Relaxed crystal structures

Cs2HfO3 (Cmc21), relaxed in r2SCAN:
{"group": "Cmc2_1", "cell": {"a": 12.949, "b": 7.51, "c": 6.371}, "sites": [["Cs", "8b", 0.1602, 0.3239, 0.02], ["Hf", "4a", 0, 0.1521, 0.5312], ["O", "8b", 0.1218, 0.2935, 0.5031], ["O", "4a", 0, 0.0427, 0.8169]]}
